Relaxed structures from a DFT study of the Σ51 (551)[1-10] symmetric tilt grain boundary in diamond-cubic Si

They can include metastable forms and reference structures, such as a clean host or a free molecule. Learned potentials proposed many of the starting structures, and made any amorphous part.

One form of the boundary (Si80), relaxed in r2SCAN:
80
Lattice="3.8497 0 0 1.9248 13.746 0 0 0 30.5067" pbc="T T T"
Si 1.925 10.314 0.385
Si 3.85 8.952 0.504
Si 1.925 4.795 1.03
Si 3.85 3.432 1.148
Si 3.85 13.209 1.836
Si 1.925 11.885 2.14
Si 3.85 7.878 2.581
Si 1.925 6.522 2.656
Si 3.85 2.342 3.24
Si 1.925 1.006 3.606
Si 1.925 10.813 4.27
Si 3.85 9.466 4.356
Si 1.925 5.449 4.71
Si 3.85 4.105 4.759
Si 3.85 13.623 5.766
Si 1.925 12.302 6.151
Si 3.85 8.396 6.443
Si 1.925 7.047 6.455
Si 3.85 2.946 6.732
Si 1.925 1.695 7.204
Si 3.85 4.517 8.393
Si 1.925 5.797 8.393
Si 3.85 9.803 8.393
Si 1.925 11.202 8.393
Si 1.925 1.695 9.583
Si 3.85 2.946 10.054
Si 1.925 7.047 10.332
Si 3.85 8.396 10.343
Si 1.925 12.302 10.635
Si 3.85 13.623 11.02
Si 3.85 4.105 12.027
Si 1.925 5.449 12.076
Si 3.85 9.466 12.431
Si 1.925 10.813 12.517
Si 1.925 1.006 13.18
Si 3.85 2.342 13.547
Si 1.925 6.522 14.131
Si 3.85 7.878 14.206
Si 1.925 11.885 14.647
Si 3.85 13.209 14.951
Si 3.85 3.432 15.638
Si 1.925 4.795 15.757
Si 3.85 8.952 16.283
Si 1.925 10.314 16.402
Si 1.925 0.538 17.089
Si 3.85 1.861 17.393
Si 1.925 5.868 17.834
Si 3.85 7.224 17.909
Si 1.925 11.404 18.493
Si 3.85 12.74 18.86
Si 3.85 2.933 19.523
Si 1.925 4.28 19.609
Si 3.85 8.297 19.964
Si 1.925 9.641 20.013
Si 1.925 0.123 21.02
Si 3.85 1.444 21.405
Si 1.925 5.35 21.697
Si 3.85 6.699 21.708
Si 1.925 10.8 21.986
Si 3.85 12.051 22.457
Si 3.85 2.544 23.647
Si 1.925 3.943 23.647
Si 3.85 7.949 23.647
Si 1.925 9.229 23.647
Si 3.85 12.051 24.836
Si 1.925 10.8 25.308
Si 1.925 5.35 25.597
Si 3.85 6.699 25.585
Si 3.85 1.444 25.889
Si 1.925 0.123 26.274
Si 3.85 8.297 27.33
Si 1.925 9.641 27.281
Si 1.925 4.28 27.684
Si 3.85 2.933 27.77
Si 3.85 12.74 28.434
Si 1.925 11.404 28.8
Si 3.85 7.224 29.384
Si 1.925 5.868 29.459
Si 3.85 1.861 29.9
Si 1.925 0.538 30.204

The cleaved cell (Si80), relaxed in r2SCAN with forces of up to 0.14 eV/Å left:
80
Lattice="3.8497 0 0 1.9248 13.746 0 0 0 43.5067" pbc="T T F"
Si 3.875 2.76 7.164
Si 1.931 1.565 7.613
Si 4.667 9.267 7.726
Si 2.748 7.885 8.131
Si 1.753 11.768 8.087
Si 3.703 13.13 8.313
Si 3.987 4.255 8.985
Si 2.109 5.662 9.181
Si 3.701 9.278 10.002
Si 1.817 10.678 10.126
Si 1.93 1.061 10.287
Si 3.879 2.46 10.622
Si 1.984 6.394 11.431
Si 3.9 7.699 11.698
Si 1.876 11.938 12.082
Si 3.814 13.305 12.207
Si 3.858 3.354 12.849
Si 1.933 4.693 13.047
Si 3.869 8.94 13.672
Si 1.939 10.317 13.785
Si 1.915 0.527 14.397
Si 3.843 1.84 14.676
Si 1.931 5.834 15.115
Si 3.856 7.186 15.257
Si 1.936 11.375 15.872
Si 3.859 12.719 16.177
Si 3.849 2.919 16.813
Si 1.926 4.261 16.912
Si 3.856 8.247 17.318
Si 1.931 9.593 17.364
Si 1.931 0.108 18.331
Si 3.855 1.427 18.713
Si 1.927 5.312 19.019
Si 3.852 6.653 19.055
Si 1.931 10.77 19.318
Si 3.855 12.029 19.769
Si 3.854 2.516 20.979
Si 1.929 3.908 20.978
Si 3.853 7.918 20.984
Si 1.929 9.197 20.971
Si 3.855 12.033 22.146
Si 1.93 10.78 22.613
Si 1.93 5.32 22.932
Si 3.855 6.663 22.919
Si 3.854 1.425 23.245
Si 1.929 0.096 23.6
Si 1.932 9.605 24.569
Si 3.858 8.266 24.652
Si 1.929 4.27 25.036
Si 3.853 2.931 25.137
Si 3.852 12.699 25.746
Si 1.928 11.352 26.092
Si 3.858 7.203 26.716
Si 1.935 5.86 26.818
Si 3.85 1.864 27.282
Si 1.923 0.533 27.484
Si 1.928 10.25 28.172
Si 3.852 8.879 28.382
Si 1.939 4.779 28.898
Si 3.867 3.455 29.067
Si 3.845 13.247 29.606
Si 1.914 11.902 29.825
Si 3.849 7.703 30.447
Si 1.923 6.35 30.662
Si 3.892 2.499 31.245
Si 1.979 1.134 31.318
Si 1.877 10.662 31.797
Si 3.793 9.367 32.091
Si 1.9 5.446 32.882
Si 3.849 4.025 33.159
Si 3.956 13.641 33.293
Si 2.074 12.253 33.474
Si 3.669 8.645 34.343
Si 1.79 7.233 34.53
Si 3.989 2.384 35.121
Si 2.089 1.021 35.314
Si 3.018 10.885 35.365
Si 4.946 12.28 35.738
Si 3.847 4.541 35.9
Si 1.904 5.725 36.343

The cleaved cell (Si80, net moment 0.9 μB), relaxed in r2SCAN with forces of up to 0.14 eV/Å left:
80
Lattice="3.8497 0 0 1.9248 13.746 0 0 0 43.5067" pbc="T T F"
Si 3.821 8.568 6.954
Si 1.896 12.295 7.374
Si 1.896 7.396 7.516
Si 3.821 13.257 8.287
Si 3.821 4.087 8.593
Si 1.896 5.375 8.63
Si 3.821 9.517 9.126
Si 1.897 10.881 9.292
Si 1.897 1.1 9.973
Si 3.821 2.415 10.202
Si 1.897 6.546 10.735
Si 3.822 7.913 10.868
Si 1.897 11.9 11.421
Si 3.822 13.227 11.716
Si 3.822 3.515 12.303
Si 1.897 4.859 12.421
Si 3.822 8.955 12.983
Si 1.897 10.316 13.14
Si 1.897 0.593 13.817
Si 3.822 1.922 14.07
Si 1.897 5.917 14.515
Si 3.822 7.258 14.619
Si 1.897 11.431 15.214
Si 3.822 12.772 15.568
Si 3.822 2.984 16.21
Si 1.898 4.324 16.294
Si 3.823 8.331 16.676
Si 1.898 9.673 16.736
Si 1.898 0.162 17.72
Si 3.823 1.484 18.095
Si 1.898 5.391 18.392
Si 3.823 6.734 18.416
Si 1.898 10.835 18.699
Si 3.823 12.089 19.157
Si 3.824 2.585 20.346
Si 1.899 3.98 20.348
Si 3.823 7.984 20.357
Si 1.898 9.263 20.355
Si 3.824 12.096 21.529
Si 1.899 10.846 22
Si 1.899 5.384 22.309
Si 3.824 6.729 22.296
Si 3.825 1.491 22.6
Si 1.901 0.166 22.967
Si 3.824 8.34 24.026
Si 1.9 9.677 23.958
Si 1.899 4.325 24.411
Si 3.824 2.979 24.495
Si 3.828 12.768 25.112
Si 1.905 11.431 25.479
Si 3.824 7.28 26.09
Si 1.899 5.94 26.175
Si 3.823 1.901 26.63
Si 1.899 0.563 26.879
Si 1.907 10.329 27.564
Si 3.833 8.971 27.747
Si 3.819 3.537 28.349
Si 1.896 4.873 28.254
Si 3.825 13.228 28.999
Si 1.9 11.886 29.308
Si 3.839 7.863 29.834
Si 1.918 6.521 29.97
Si 3.819 2.508 30.452
Si 1.888 1.172 30.628
Si 1.898 10.718 31.388
Si 3.824 9.377 31.654
Si 1.951 5.531 32.116
Si 3.887 4.164 32.153
Si 3.761 13.71 32.622
Si 1.83 12.436 32.961
Si 3.809 8.427 33.883
Si 1.92 6.999 34.038
Si 3.93 2.932 34.127
Si 2.05 1.546 34.301
Si 1.666 11.728 35.2
Si 3.625 10.367 35.292
Si 2.095 5.389 35.81
Si 4.043 4.098 36.13
Si 2.94 0.238 36.219
Si 1.017 1.652 36.553
